Relaxed surfaces of Ag2SbPaO6 (R3)

Miller indices refer to the conventional cell with roughly a = 5.6 Å, c = 16.4 Å. A slab's termination, or an adsorbate's site, needn't be the most stable one. Unless it was free, the lattice is the bulk crystal's, which may come from another functional.

A (0001) slab (6 Ag, 18 O, 3 Pa and 3 Sb atoms), relaxed in r2SCAN with the first 10 atoms held:
30
Lattice="5.7277 0 0 -2.8639 4.9604 0 0 0 29.5614" pbc="T T F"
Ag 0 3.307 12.887
O 1.809 0.317 13.666
O 4.549 1.408 13.666
O 2.234 3.235 13.666
Sb 2.864 1.653 14.691
Pa 0 0 14.917
O 3.784 0.312 15.878
O 1.242 1.528 15.878
O 3.566 3.121 15.878
Ag 0 3.307 16.674
Ag 0 0 8.221
O -1.018 1.972 8.52
O 1.665 3.093 8.52
O -0.647 4.856 8.52
Sb 0 3.307 9.576
Pa 2.864 1.653 9.685
O 0.947 1.966 10.727
O -1.635 3.158 10.727
O 0.688 4.797 10.727
Ag 0 0 11.535
Ag 2.864 1.653 18.052
O -0.635 1.558 18.792
O 1.833 3.631 18.792
O -1.197 4.732 18.792
Sb 0 0 19.866
Pa 0 3.307 20.001
O 0.669 1.493 21.016
O -1.906 3.634 21.016
O 1.236 4.794 21.016
Ag 2.864 1.653 21.263
